Relaxed structures from a DFT study of a vacancy of S beside a vacancy of S across the layer in free-standing monolayer 1T-SnS2

They can include metastable forms and reference structures, such as a clean host or a free molecule. Learned potentials proposed many of the starting structures, and made any amorphous part.

A slab (S70Sn36, charge +2), relaxed in r2SCAN+rVV10:
106
Lattice="21.931 0 0 -10.9655 18.9928 0 0 0 19" pbc="T T F"
S 18.066 4.342 7.752
S 20.154 1.106 7.927
S -0.019 4.153 7.929
S 12.782 1.054 8.021
S 16.442 1.069 7.955
S 10.913 4.217 8.026
S 14.53 4.246 7.957
S 1.824 7.318 8.02
S 5.442 7.322 8.035
S -1.843 7.385 7.958
S 9.101 7.382 8.021
S 12.742 7.417 7.998
S 16.381 7.452 7.958
S 0.017 10.528 8.032
S 3.656 10.525 8.043
S -3.66 10.561 8.025
S 7.301 10.558 8.03
S 10.951 10.586 8.022
S 14.598 10.599 8.029
S 5.507 13.729 8.042
S 9.174 13.784 8.035
S 3.684 16.879 8.029
S 7.368 16.92 8.018
S 9.123 1.033 8.084
S 3.577 4.041 8.066
S 7.262 4.169 8.063
S -5.471 13.741 8.086
S -1.807 13.71 8.07
S 1.851 13.703 8.052
S 12.815 13.784 8.065
S 0.016 16.867 8.068
S 11.082 17.039 8.065
S 5.419 0.956 8.229
S -3.642 16.874 8.151
S -7.256 16.987 8.23
Sn 19.839 3.319 9.04
Sn 18.27 0.039 9.432
Sn 16.349 3.196 9.377
Sn -0.037 6.316 9.434
Sn 14.565 6.363 9.438
Sn 18.2 6.402 9.379
Sn 14.625 0.004 9.47
Sn 0.061 0.105 9.497
Sn 1.767 3.06 9.5
Sn 9.133 3.162 9.529
Sn 12.754 3.178 9.476
Sn 3.622 6.274 9.499
Sn 7.29 6.318 9.494
Sn 10.933 6.343 9.482
Sn -1.828 9.49 9.473
Sn 1.826 9.472 9.505
Sn 5.472 9.478 9.499
Sn 9.121 9.506 9.483
Sn 12.766 9.518 9.484
Sn 16.419 9.524 9.479
Sn -3.626 12.634 9.528
Sn 0.027 12.64 9.521
Sn -7.31 12.668 9.533
Sn 3.672 12.653 9.516
Sn 7.321 12.681 9.499
Sn 10.967 12.686 9.496
Sn 1.86 15.815 9.519
Sn 5.503 15.841 9.503
Sn 9.171 15.885 9.499
Sn 0.039 18.981 9.524
Sn 5.488 3.127 9.565
Sn -9.101 15.842 9.566
Sn -5.407 15.757 9.624
Sn -1.772 15.796 9.565
Sn -3.556 18.963 9.622
Sn -7.046 18.84 9.959
S 18.34 2.209 10.769
S -1.881 5.17 10.771
S 14.636 2.133 10.916
S 1.712 5.119 10.933
S 12.776 5.291 10.934
S 16.435 5.283 10.851
S -3.667 8.416 10.919
S -0.02 8.373 10.937
S 14.599 8.448 10.935
S 10.94 8.455 10.95
S 5.532 17.99 10.934
S 9.216 18.117 10.931
S 7.316 2.097 11.043
S 10.976 2.112 10.979
S 5.425 5.239 10.979
S 9.108 5.279 10.97
S 3.62 8.374 10.964
S 7.285 8.429 10.956
S -5.479 11.597 10.982
S -1.804 11.559 10.977
S 1.843 11.572 10.98
S 5.493 11.601 10.968
S 9.136 11.634 10.956
S 12.775 11.63 10.972
S -3.588 14.707 11.046
S 0.052 14.743 11.005
S -7.296 14.775 11.045
S 3.693 14.777 10.978
S 7.351 14.837 10.963
S 10.969 14.841 10.979
S -1.738 17.913 11.045
S 1.881 17.942 10.974
S 3.605 2.06 11.07
S -9.12 18.007 11.07
S -5.274 17.817 11.248

A slab (S70Sn36), relaxed in r2SCAN+rVV10:
106
Lattice="21.931 0 0 -10.9655 18.9928 0 0 0 19" pbc="T T F"
S 19.956 1.157 7.567
S 18.046 4.401 7.672
S 16.36 1.082 7.818
S 11.086 16.718 7.846
S 7.33 16.85 7.817
S 0.019 4.254 7.921
S 14.508 4.257 7.929
S -1.834 7.432 7.943
S 3.647 16.876 7.939
S 12.736 1.064 8
S 12.728 7.404 8.029
S 16.379 7.461 7.953
S 3.663 10.521 8.049
S 10.949 10.548 8.049
S -3.668 10.578 8.016
S 0.026 10.553 8.013
S 14.599 10.579 8.048
S 1.841 13.71 8.015
S 5.493 13.692 7.974
S 9.158 13.681 7.973
S 10.88 4.213 8.081
S 1.866 7.341 8.079
S 9.075 7.352 8.108
S 7.293 10.51 8.052
S -5.467 13.742 8.098
S -1.814 13.73 8.058
S 12.845 13.731 8.078
S -0.007 16.884 8.06
S 9.077 1.041 8.155
S 7.201 4.152 8.247
S 5.432 7.294 8.166
S -3.653 16.901 8.197
S -7.227 17 8.287
S 5.357 0.982 8.426
S 3.507 4.024 8.443
Sn 19.895 3.312 8.836
Sn 0.17 0.069 8.937
Sn 18.317 0.04 9.154
Sn 16.39 3.189 9.282
Sn 9.191 15.875 9.326
Sn 14.639 0.009 9.382
Sn -0.033 6.309 9.438
Sn 14.581 6.352 9.435
Sn 18.231 6.395 9.352
Sn -1.828 9.502 9.45
Sn 5.521 15.851 9.367
Sn 12.768 3.171 9.473
Sn 10.932 6.333 9.538
Sn 1.823 9.477 9.512
Sn 5.469 9.482 9.548
Sn 9.12 9.497 9.531
Sn 12.77 9.507 9.513
Sn 16.427 9.514 9.483
Sn -3.632 12.645 9.519
Sn 0.024 12.652 9.492
Sn 3.674 12.662 9.478
Sn 7.325 12.677 9.461
Sn 10.972 12.682 9.493
Sn 1.862 15.826 9.47
Sn 0.026 18.987 9.535
Sn 9.121 3.157 9.624
Sn 7.273 6.308 9.64
Sn -7.309 12.656 9.551
Sn -9.104 15.849 9.561
Sn -5.436 15.764 9.648
Sn -1.787 15.807 9.569
Sn 3.604 6.284 9.677
Sn -3.596 18.969 9.721
Sn 5.443 3.126 9.848
Sn 1.659 3.097 10.063
Sn -7.101 18.846 10.164
S 18.404 2.184 10.574
S 9.289 18.136 10.558
S -1.909 5.158 10.712
S 16.448 5.257 10.805
S 7.363 14.866 10.84
S 5.595 18.008 10.758
S 14.684 2.125 10.85
S 12.803 5.275 10.946
S -3.67 8.416 10.903
S -0.052 8.426 10.924
S 14.609 8.429 10.945
S 3.72 14.807 10.9
S 10.93 14.819 10.924
S 1.915 17.945 10.926
S 11.024 2.102 11.008
S 10.954 8.449 10.993
S 3.635 8.477 11.032
S 7.301 8.466 11.035
S -5.469 11.581 10.985
S -1.806 11.579 10.954
S 1.844 11.609 10.957
S 5.502 11.648 10.956
S 9.132 11.639 10.958
S 12.769 11.606 10.99
S -3.586 14.697 11.048
S 0.065 14.754 10.977
S 9.147 5.282 11.068
S -7.303 14.727 11.056
S -9.156 17.904 11.078
S -1.716 17.901 11.076
S 7.398 2.083 11.185
S 5.463 5.308 11.188
S 1.706 5.44 11.155
S -5.253 17.757 11.328
S 3.804 2.008 11.433

A slab (S70Sn36), relaxed in r2SCAN+rVV10:
106
Lattice="21.931 0 0 -10.9655 18.9928 0 0 0 19" pbc="T T F"
S -0.165 4.305 7.564
S 18.005 4.332 7.675
S 3.856 4.2 7.844
S 1.866 7.388 7.814
S -1.897 7.451 7.818
S 16.407 1.04 7.945
S 20.087 1.026 7.928
S 16.36 7.465 7.929
S 0.001 10.563 7.936
S 12.765 1.054 8.014
S 10.931 4.226 8.047
S 14.522 4.244 7.955
S 5.524 7.388 7.97
S 9.133 7.401 8.047
S 12.745 7.433 8.028
S -3.692 10.598 7.997
S 3.682 10.556 7.969
S 7.337 10.588 8.048
S 1.84 13.71 8.009
S 5.514 13.727 8.044
S 3.667 16.861 8.01
S 9.125 1.03 8.095
S 7.323 4.169 8.075
S 10.964 10.622 8.105
S 14.584 10.629 8.079
S -1.833 13.724 8.055
S -0.004 16.866 8.054
S 7.37 16.875 8.078
S -5.502 13.777 8.151
S 9.193 13.807 8.162
S 12.798 13.846 8.244
S -3.67 16.871 8.193
S 5.425 0.924 8.284
S -7.312 17.028 8.425
S 11.062 17.107 8.443
Sn 19.872 3.277 8.838
Sn 1.846 2.991 8.933
Sn -0.014 6.28 9.153
Sn 3.64 6.264 9.324
Sn 18.225 6.371 9.284
Sn 14.617 -0.001 9.449
Sn 18.279 0.041 9.441
Sn 16.37 3.173 9.356
Sn 14.583 6.355 9.435
Sn -1.826 9.478 9.38
Sn 1.827 9.453 9.364
Sn 9.142 3.167 9.55
Sn 12.767 3.176 9.483
Sn 7.296 6.316 9.491
Sn 10.945 6.346 9.512
Sn 5.477 9.477 9.456
Sn 9.128 9.512 9.527
Sn 12.774 9.524 9.536
Sn 16.43 9.515 9.471
Sn -3.637 12.643 9.53
Sn 0.019 12.634 9.464
Sn 3.665 12.647 9.472
Sn 7.316 12.681 9.543
Sn 1.849 15.813 9.487
Sn 5.497 15.843 9.508
Sn 0.027 18.983 9.516
Sn 5.48 3.125 9.557
Sn -7.311 12.68 9.621
Sn 10.966 12.705 9.637
Sn -1.789 15.803 9.564
Sn -3.577 18.986 9.644
Sn -5.432 15.787 9.717
Sn 9.153 15.894 9.675
Sn -9.124 15.879 9.847
Sn -0.018 0.174 10.067
Sn -7.079 18.881 10.162
S -1.826 5.13 10.576
S 1.731 5.052 10.558
S 18.334 2.241 10.715
S 16.463 5.287 10.807
S -0.005 8.312 10.757
S -3.636 8.381 10.85
S 3.601 8.351 10.837
S 14.633 2.136 10.904
S 5.424 5.283 10.921
S 12.797 5.293 10.945
S 14.626 8.435 10.945
S -1.79 11.53 10.922
S 1.83 11.536 10.895
S 5.47 17.99 10.923
S 10.993 2.111 10.984
S 9.126 5.297 10.989
S 7.279 8.431 10.955
S 10.953 8.448 10.99
S -5.446 11.561 11.005
S 5.456 11.571 10.951
S 9.111 11.602 11.031
S 0.048 14.726 10.972
S 3.66 14.757 10.952
S 7.269 14.771 11.029
S -1.728 17.915 11.045
S 1.862 17.933 10.951
S 3.673 2.139 11.072
S 7.352 2.126 11.054
S 12.792 11.596 11.065
S -3.567 14.694 11.072
S -7.241 14.708 11.183
S 10.927 14.771 11.186
S 8.937 17.958 11.155
S -5.211 17.827 11.325
S -8.972 17.853 11.436

A slab (S70Sn36), relaxed in r2SCAN+rVV10:
106
Lattice="21.931 0 0 -10.9655 18.9928 0 0 0 19" pbc="T T F"
S -0.055 4.314 7.827
S 18.097 4.315 7.765
S 10.965 16.732 7.771
S -1.856 7.437 7.931
S 16.507 1.035 8.001
S 20.211 1.048 7.962
S 12.802 1.052 8.018
S 10.935 4.213 8.037
S 14.572 4.224 7.969
S 1.857 7.371 7.986
S 9.111 7.372 8.042
S 12.762 7.397 8
S 16.401 7.434 7.954
S 3.659 10.541 8.007
S 7.303 10.542 8.021
S -3.673 10.576 7.997
S 0.008 10.559 7.986
S 10.954 10.563 8.009
S 14.608 10.575 8.009
S -5.475 13.733 8.035
S -1.823 13.729 8.026
S 1.834 13.718 8.013
S 5.48 13.719 8.004
S 12.824 13.717 7.988
S 9.139 13.751 8.021
S 0.003 16.881 8.041
S 3.664 16.875 8.008
S 7.304 16.896 7.978
Sn 0.727 0.18 8.143
S 9.119 1.042 8.077
S 7.257 4.173 8.121
S 5.461 7.333 8.059
S -3.651 16.904 8.113
S -7.232 16.996 8.134
S 3.586 4.084 8.201
S 5.389 1 8.25
Sn 19.956 3.304 8.993
Sn 16.426 3.157 9.392
Sn -0.015 6.325 9.37
Sn 14.6 6.342 9.436
Sn 18.242 6.381 9.369
Sn -1.831 9.504 9.436
Sn -9.159 15.889 9.373
Sn 9.146 3.165 9.539
Sn 12.795 3.167 9.476
Sn 3.624 6.292 9.531
Sn 7.297 6.325 9.538
Sn 10.953 6.338 9.49
Sn 1.826 9.484 9.457
Sn 5.473 9.486 9.489
Sn 9.131 9.51 9.487
Sn 12.777 9.514 9.469
Sn 16.426 9.519 9.463
Sn -3.645 12.654 9.485
Sn 0.015 12.655 9.471
Sn 3.668 12.659 9.474
Sn 7.314 12.679 9.476
Sn 10.961 12.7 9.457
Sn 14.602 12.683 9.488
Sn -5.458 15.781 9.545
Sn -1.799 15.813 9.524
Sn 1.853 15.825 9.487
Sn 5.511 15.836 9.477
Sn 9.146 15.923 9.484
Sn 0.035 18.986 9.507
Sn 3.696 18.985 9.464
Sn 7.417 18.952 9.524
Sn -3.593 18.984 9.61
Sn 1.727 3.068 9.699
Sn 5.472 3.156 9.676
Sn -7.106 18.922 9.959
S -9.395 18.251 10.573
S -1.848 5.19 10.747
S 18.431 2.215 10.753
S 16.465 5.277 10.848
S 14.664 2.126 10.918
S 12.803 5.284 10.933
S -3.665 8.429 10.897
S -0.026 8.41 10.883
S 3.631 8.432 10.95
S 14.612 8.442 10.922
S 10.965 8.452 10.946
S -5.494 11.618 10.946
S -1.82 11.586 10.931
S 1.829 11.59 10.932
S 5.48 11.596 10.941
S 9.151 11.628 10.941
S 12.778 11.625 10.938
S -7.357 14.826 10.943
S 3.672 14.77 10.942
S 7.316 14.76 10.93
S 11.015 14.842 10.892
S 9.115 17.897 10.94
S 5.485 17.961 10.937
S 11.006 2.108 10.97
S 1.741 5.307 10.969
S 5.472 5.31 11.046
S 9.147 5.284 10.989
S 7.308 8.456 10.967
S -3.625 14.729 10.987
S 0.027 14.753 10.961
S -1.765 17.916 11.016
S 1.859 17.94 10.95
S 7.384 2.097 11.059
S 3.808 2.075 11.235
S -5.33 17.801 11.197

A slab (S70Sn36, charge +1, net moment 1 μB), relaxed in r2SCAN+rVV10:
106
Lattice="21.931 0 0 -10.9655 18.9928 0 0 0 19" pbc="T T F"
S 18.043 4.354 7.696
S 20.071 1.085 7.823
S -0.043 4.237 7.817
S 16.405 1.062 7.906
S 14.522 4.248 7.94
S -1.856 7.421 7.904
S 16.376 7.458 7.94
S 12.761 1.056 8.01
S 10.909 4.218 8.044
S 5.468 7.337 8.05
S 1.852 7.351 7.973
S 12.739 7.418 8.009
S 0.013 10.549 7.994
S 3.666 10.535 8.019
S -3.673 10.58 8.01
S 7.31 10.552 8.038
S 14.595 10.602 8.046
S 1.842 13.709 8.027
S 5.504 13.717 8.021
S 3.665 16.873 7.996
S 7.354 16.881 7.977
S 9.108 1.034 8.111
S 3.653 4.095 8.099
S 7.265 4.165 8.12
S 9.105 7.379 8.05
S 10.955 10.585 8.052
S -1.819 13.723 8.064
S -5.48 13.754 8.112
S 9.173 13.755 8.052
S 12.819 13.785 8.123
S 0 16.873 8.064
S 11.073 16.946 8.103
S -3.656 16.883 8.183
S 5.401 0.956 8.311
S -7.267 17.004 8.313
Sn 19.864 3.305 8.913
Sn 18.273 0.037 9.35
Sn 16.366 3.188 9.336
Sn -0.032 6.315 9.345
Sn 18.216 6.391 9.335
Sn 14.622 0.003 9.436
Sn 14.576 6.357 9.428
Sn -1.829 9.494 9.434
Sn 0.043 0.073 9.505
Sn 1.784 3.091 9.497
Sn 12.763 3.175 9.472
Sn 3.631 6.288 9.498
Sn 7.292 6.317 9.535
Sn 10.939 6.341 9.503
Sn 1.825 9.473 9.46
Sn 5.475 9.482 9.498
Sn 9.125 9.504 9.508
Sn 12.771 9.515 9.504
Sn 16.425 9.518 9.472
Sn -3.632 12.641 9.527
Sn 0.022 12.644 9.494
Sn 3.669 12.655 9.489
Sn 7.318 12.676 9.499
Sn 10.968 12.685 9.538
Sn 1.854 15.818 9.495
Sn 5.502 15.842 9.463
Sn 9.163 15.87 9.501
Sn 0.03 18.983 9.527
Sn 9.137 3.163 9.563
Sn -7.309 12.664 9.566
Sn -1.782 15.802 9.571
Sn 5.486 3.129 9.65
Sn -9.105 15.843 9.654
Sn -5.422 15.768 9.665
Sn -3.573 18.971 9.663
Sn -7.07 18.854 10.087
S 18.357 2.21 10.689
S -1.871 5.155 10.687
S 16.449 5.276 10.817
S 14.651 2.131 10.888
S 1.721 5.213 10.897
S 12.794 5.286 10.934
S -3.657 8.405 10.887
S -0.025 8.374 10.876
S 3.62 8.404 10.946
S 14.612 8.436 10.935
S 1.839 11.574 10.946
S 3.689 14.779 10.947
S 7.326 14.821 10.949
S 5.528 17.993 10.88
S 9.139 18.062 10.902
S 10.998 2.11 10.988
S 5.44 5.278 11.023
S 9.129 5.286 11.002
S 7.29 8.442 10.977
S 10.951 8.449 10.971
S -5.465 11.579 10.989
S -1.801 11.557 10.953
S 5.483 11.606 10.959
S 9.127 11.623 10.978
S 12.78 11.609 11.004
S 0.054 14.741 10.989
S 10.942 14.807 11.026
S 1.884 17.94 10.954
S 7.355 2.104 11.094
S -7.282 14.737 11.096
S -3.582 14.7 11.06
S -1.729 17.911 11.059
S 3.689 2.081 11.178
S -9.095 17.922 11.183
S -5.25 17.804 11.304

A slab (S70Sn36, charge +2), relaxed in HSE06:
106
Lattice="21.9573 0 0 -10.9787 19.0156 0 0 0 19" pbc="T T F"
S 18.078 4.351 7.738
S 20.185 1.109 7.937
S -0.018 4.148 7.938
S 12.794 1.05 8.035
S 16.46 1.068 7.959
S 10.918 4.219 8.037
S 14.54 4.25 7.953
S 1.826 7.317 8.036
S -1.845 7.395 7.959
S 9.106 7.389 8.032
S 12.751 7.427 7.999
S 16.396 7.465 7.953
S 0.02 10.539 8.048
S -3.662 10.578 8.034
S 7.307 10.57 8.047
S 10.962 10.602 8.032
S 14.613 10.618 8.037
S 3.69 16.896 8.048
S 7.383 16.943 8.035
S 9.134 1.028 8.111
S 3.577 4.031 8.086
S 7.265 4.166 8.086
S 5.444 7.324 8.053
S 3.661 10.534 8.063
S -1.805 13.726 8.096
S 1.856 13.717 8.076
S 5.515 13.746 8.063
S -5.473 13.759 8.111
S 9.186 13.806 8.053
S 12.833 13.808 8.086
S 0.018 16.884 8.096
S 11.105 17.069 8.085
S -3.643 16.892 8.188
S 5.43 0.945 8.267
S -7.253 17.008 8.266
Sn 19.851 3.328 9.011
Sn 18.294 0.046 9.425
Sn 16.362 3.2 9.357
Sn -0.043 6.317 9.424
Sn 14.578 6.372 9.417
Sn 18.217 6.413 9.357
Sn 14.644 0.005 9.466
Sn 0.065 0.113 9.499
Sn 1.763 3.054 9.502
Sn 9.142 3.163 9.535
Sn 12.766 3.181 9.467
Sn 3.622 6.273 9.501
Sn 7.295 6.321 9.493
Sn 10.943 6.351 9.472
Sn -1.832 9.499 9.465
Sn 1.827 9.479 9.507
Sn 5.477 9.486 9.501
Sn 9.13 9.517 9.478
Sn 12.779 9.531 9.472
Sn 16.436 9.537 9.466
Sn -3.628 12.646 9.533
Sn -7.318 12.684 9.534
Sn 0.029 12.652 9.528
Sn 3.677 12.666 9.523
Sn 7.331 12.697 9.501
Sn 10.981 12.704 9.493
Sn 1.865 15.833 9.528
Sn 5.512 15.862 9.508
Sn 9.186 15.91 9.5
Sn 0.041 19.002 9.534
Sn 5.492 3.121 9.577
Sn -5.409 15.77 9.643
Sn -1.77 15.811 9.582
Sn -9.107 15.866 9.576
Sn -3.555 18.983 9.643
Sn -7.043 18.855 9.989
S 18.356 2.222 10.734
S -1.897 5.176 10.734
S 16.451 5.291 10.811
S 14.652 2.14 10.889
S 1.703 5.114 10.916
S 12.79 5.3 10.903
S -3.677 8.424 10.888
S -0.025 8.375 10.914
S 3.621 8.377 10.948
S 7.292 8.437 10.939
S 10.952 8.466 10.924
S 14.613 8.457 10.903
S 9.147 11.649 10.938
S 7.364 14.859 10.948
S 5.542 18.018 10.915
S 9.23 18.152 10.915
S 7.327 2.099 11.041
S 10.992 2.117 10.965
S 5.425 5.24 10.966
S 9.118 5.287 10.953
S -5.487 11.605 10.964
S -1.806 11.565 10.962
S 1.846 11.581 10.968
S 5.501 11.613 10.955
S 12.788 11.644 10.952
S -3.589 14.717 11.046
S -7.304 14.788 11.041
S 0.057 14.756 11.001
S 3.701 14.794 10.969
S 10.982 14.865 10.965
S -1.733 17.933 11.047
S 1.889 17.965 10.963
S 3.602 2.058 11.064
S -9.132 18.035 11.063
S -5.27 17.831 11.262

A slab (S70Sn36, charge -1, net moment 1 μB), relaxed in r2SCAN+rVV10:
106
Lattice="21.931 0 0 -10.9655 18.9928 0 0 0 19" pbc="T T F"
S 19.979 1.14 7.6
S 18.053 4.39 7.674
S 16.377 1.075 7.823
S 7.331 16.848 7.819
S 0.01 4.259 7.877
S 14.528 4.25 7.922
S -1.832 7.429 7.921
S 16.392 7.452 7.94
S 5.487 13.698 7.938
S 9.147 13.688 7.944
S 11.061 16.758 7.878
S 3.646 16.878 7.917
S 12.759 1.067 7.977
S 10.906 4.219 8.048
S 1.868 7.348 8.031
S 12.745 7.399 8.006
S 3.658 10.528 7.998
S 7.296 10.514 8.001
S 10.954 10.539 8.012
S -3.664 10.568 7.986
S 0.021 10.556 7.974
S 14.605 10.565 8.015
S -5.466 13.725 8.04
S -1.816 13.727 8.007
S 1.835 13.714 7.973
S 12.827 13.714 8.036
S -0.002 16.886 8.011
S 9.118 1.051 8.092
S 5.439 7.311 8.101
S 9.098 7.361 8.061
S -7.272 16.884 8.125
S -3.651 16.901 8.092
S 5.495 1.076 8.233
S 7.235 4.184 8.178
S 3.511 4.047 8.37
Sn 19.917 3.294 8.825
Sn 0.204 0.023 9.156
Sn 18.334 0.036 9.17
Sn 16.406 3.181 9.286
Sn -3.684 6.384 9.341
Sn 5.517 15.851 9.348
Sn 9.187 15.862 9.337
Sn 14.64 0.007 9.37
Sn -0.017 6.292 9.398
Sn 14.594 6.347 9.423
Sn -1.827 9.502 9.42
Sn 0.013 12.659 9.448
Sn 3.668 12.663 9.433
Sn 7.321 12.672 9.42
Sn 1.849 15.829 9.432
Sn 10.978 -0.001 9.493
Sn 12.777 3.168 9.454
Sn 10.942 6.331 9.508
Sn 1.822 9.476 9.464
Sn 5.471 9.482 9.489
Sn 9.124 9.494 9.485
Sn 12.778 9.505 9.485
Sn 16.435 9.512 9.457
Sn -7.306 12.659 9.503
Sn -3.646 12.661 9.475
Sn 10.97 12.672 9.458
Sn -9.101 15.831 9.531
Sn -5.477 15.812 9.543
Sn -1.814 15.824 9.5
Sn 7.322 -0.001 9.604
Sn 9.126 3.157 9.571
Sn 3.621 6.283 9.617
Sn 7.285 6.311 9.581
Sn 5.461 3.121 9.755
Sn -7.28 18.96 9.88
Sn 1.745 3.086 10.068
S 18.407 2.186 10.587
S 9.216 18.074 10.642
S -1.889 5.153 10.696
S 14.685 2.123 10.844
S 16.46 5.258 10.8
S 7.343 14.837 10.824
S 5.574 17.996 10.753
S 12.81 5.276 10.926
S -3.661 8.414 10.883
S -0.045 8.428 10.883
S 14.617 8.429 10.923
S -5.469 11.578 10.949
S -1.814 11.592 10.913
S 1.837 11.611 10.91
S 5.496 11.64 10.907
S 9.124 11.62 10.917
S 0.042 14.764 10.924
S 3.703 14.801 10.865
S 10.928 14.777 10.902
S 1.893 17.943 10.895
S 11.026 2.107 10.974
S 9.161 5.284 11.023
S 10.959 8.448 10.958
S 3.644 8.481 10.976
S 7.305 8.469 10.979
S 12.779 11.594 10.954
S -7.289 14.71 11
S -3.619 14.739 10.973
S -1.767 17.912 10.997
S 7.412 2.091 11.111
S 5.483 5.314 11.114
S 1.732 5.461 11.113
S -9.193 17.782 11.115
S -5.389 17.848 11.12
S 3.853 2.096 11.4

A slab (S70Sn36, charge -1, net moment 1 μB), relaxed in r2SCAN+rVV10:
106
Lattice="21.931 0 0 -10.9655 18.9928 0 0 0 19" pbc="T T F"
S -0.132 4.291 7.588
S 18.024 4.328 7.656
S -1.879 7.44 7.802
S 1.872 7.388 7.806
S 16.415 1.037 7.906
S 20.087 1.029 7.878
S 3.81 4.2 7.875
S 14.536 4.238 7.918
S 5.514 7.394 7.937
S 16.376 7.453 7.899
S 0.002 10.564 7.895
S 3.678 10.56 7.923
S 9.136 1.039 8.029
S 12.775 1.056 7.968
S 7.326 4.193 8.032
S 10.943 4.229 8.001
S 9.142 7.404 8.004
S 12.755 7.424 7.991
S -3.683 10.58 7.955
S 7.337 10.586 7.995
S 14.59 10.608 8.033
S -1.832 13.721 7.992
S 1.837 13.715 7.954
S 5.51 13.73 7.988
S -0.003 16.87 7.99
S 3.667 16.864 7.958
S 7.37 16.869 8.026
S 5.494 1.02 8.127
S 10.965 10.603 8.056
S -5.491 13.742 8.081
S 9.184 13.796 8.101
S -3.671 16.873 8.083
S 12.786 13.804 8.176
S -7.323 16.866 8.237
S 11.047 17.097 8.378
Sn 19.902 3.267 8.816
Sn 1.901 2.983 9.15
Sn -0.001 6.268 9.154
Sn 16.388 3.166 9.32
Sn 3.651 6.273 9.328
Sn 18.242 6.362 9.263
Sn -1.824 9.48 9.346
Sn 1.826 9.458 9.33
Sn 14.619 -0.001 9.402
Sn 18.307 0.039 9.392
Sn 12.773 3.17 9.438
Sn 14.594 6.347 9.401
Sn -5.492 9.511 9.432
Sn 5.48 9.484 9.41
Sn 0.01 12.646 9.411
Sn 3.662 12.654 9.418
Sn 1.838 15.82 9.43
Sn 7.327 0.004 9.537
Sn 5.494 3.133 9.531
Sn 9.142 3.164 9.493
Sn 7.304 6.323 9.453
Sn 10.951 6.341 9.472
Sn 9.133 9.51 9.48
Sn 12.782 9.518 9.496
Sn -3.647 12.654 9.475
Sn 7.318 12.682 9.484
Sn -1.817 15.82 9.484
Sn 5.501 15.846 9.454
Sn 0.006 18.987 9.459
Sn -7.307 12.677 9.561
Sn 10.97 12.695 9.581
Sn -5.474 15.819 9.6
Sn 9.164 15.883 9.619
Sn -9.109 15.866 9.759
Sn -7.265 18.981 9.89
Sn 0.039 0.11 10.084
S -1.83 5.132 10.571
S 1.746 5.147 10.633
S 18.345 2.232 10.685
S -0.006 8.339 10.734
S 16.471 5.278 10.777
S -3.633 8.381 10.82
S 3.614 8.385 10.811
S 1.826 11.554 10.846
S 11 2.113 10.933
S 14.641 2.132 10.863
S 5.459 5.31 10.898
S 9.145 5.295 10.945
S 12.805 5.286 10.904
S 7.291 8.448 10.911
S 10.959 8.443 10.948
S 14.633 8.426 10.907
S -1.797 11.548 10.873
S 5.459 11.581 10.897
S 0.03 14.741 10.905
S 3.655 14.765 10.895
S 1.849 17.935 10.895
S 5.471 17.987 10.871
S 7.376 2.124 10.994
S -5.446 11.554 10.957
S 9.11 11.597 10.976
S 12.801 11.58 11.016
S -3.598 14.731 10.985
S 7.268 14.763 10.971
S -1.776 17.923 10.96
S 3.759 2.241 11.115
S -7.239 14.689 11.108
S 10.932 14.751 11.116
S -5.351 17.899 11.121
S 8.929 17.931 11.114
S -9.022 17.762 11.412

A slab (S70Sn36, charge -1, net moment 1 μB), relaxed in r2SCAN+rVV10:
106
Lattice="21.931 0 0 -10.9655 18.9928 0 0 0 19" pbc="T T F"
S -0.035 4.415 7.847
S 10.937 16.659 7.787
S 20.152 0.993 7.972
S 18.241 4.245 8.028
S 1.845 7.403 8.044
S -1.877 7.46 8.027
S 12.823 13.692 8.028
S 7.289 16.884 8.04
Sn 0.632 0.146 8.091
S 9.123 1.042 8.109
S 12.808 1.049 8.08
S 16.503 1.038 8.092
S 10.956 4.21 8.097
S 14.626 4.214 8.083
S 5.466 7.346 8.1
S 9.121 7.365 8.097
S 12.784 7.379 8.083
S 16.432 7.397 8.073
S 7.301 10.533 8.08
S 10.959 10.544 8.069
S -3.676 10.582 8.068
S -0.007 10.574 8.052
S 3.659 10.551 8.066
S 14.616 10.555 8.077
S -5.482 13.728 8.075
S -1.831 13.732 8.078
S 1.827 13.722 8.067
S 5.474 13.711 8.063
S 9.125 13.721 8.07
S -3.655 16.904 8.136
S -0.001 16.883 8.087
S 3.654 16.877 8.066
S -7.243 16.983 8.134
S 5.392 1.002 8.239
S 3.629 4.131 8.161
S 7.269 4.178 8.15
Sn -1.788 3.209 9.348
Sn -0.031 6.34 9.446
Sn -9.174 15.89 9.392
Sn 1.659 3.105 9.535
Sn 16.488 3.139 9.544
Sn 12.815 3.16 9.548
Sn -3.654 6.347 9.523
Sn 14.626 6.322 9.545
Sn -1.837 9.506 9.521
Sn 1.822 9.491 9.518
Sn 5.467 9.479 9.545
Sn 9.131 9.499 9.545
Sn 12.784 9.5 9.539
Sn 16.434 9.506 9.544
Sn -3.655 12.658 9.54
Sn 0.008 12.66 9.528
Sn 3.664 12.66 9.53
Sn 7.309 12.667 9.533
Sn 10.958 12.689 9.507
Sn 14.597 12.678 9.537
Sn 1.85 15.828 9.538
Sn 5.508 15.834 9.536
Sn 9.135 15.91 9.523
Sn 3.707 18.987 9.536
Sn 9.143 3.162 9.576
Sn 3.609 6.292 9.553
Sn 7.291 6.318 9.577
Sn 10.962 6.328 9.554
Sn -5.476 15.791 9.561
Sn -1.809 15.819 9.564
Sn -3.611 18.99 9.623
Sn 0.033 18.989 9.553
Sn 7.431 18.96 9.598
Sn 5.444 3.156 9.68
Sn -7.138 18.943 9.935
S -9.428 18.261 10.54
S 11.012 14.829 10.928
S 10.988 2.103 11.019
S 14.638 2.11 11.006
S 18.317 2.109 10.978
S 1.753 5.258 10.972
S 9.138 5.276 11.035
S 12.792 5.276 11.014
S 16.457 5.278 10.995
S -1.83 5.356 10.961
S -0.007 8.438 10.959
S 3.636 8.421 11.001
S 7.306 8.444 11.018
S 10.961 8.444 11.01
S 14.605 8.446 11.007
S -3.677 8.467 10.997
S -5.508 11.639 11.006
S -1.826 11.607 10.997
S 1.83 11.604 10.99
S 5.477 11.588 10.999
S 9.151 11.615 10.997
S 12.775 11.622 10.993
S -3.645 14.746 11.023
S 7.317 14.741 10.985
S -7.372 14.84 10.968
S 0.016 14.762 11.009
S 3.663 14.763 10.998
S -1.787 17.923 11.047
S 1.846 17.935 11.005
S 5.482 17.931 11.003
S 9.125 17.863 10.997
S 7.361 2.097 11.073
S 5.463 5.303 11.066
S 3.78 2.073 11.213
S -5.366 17.813 11.191
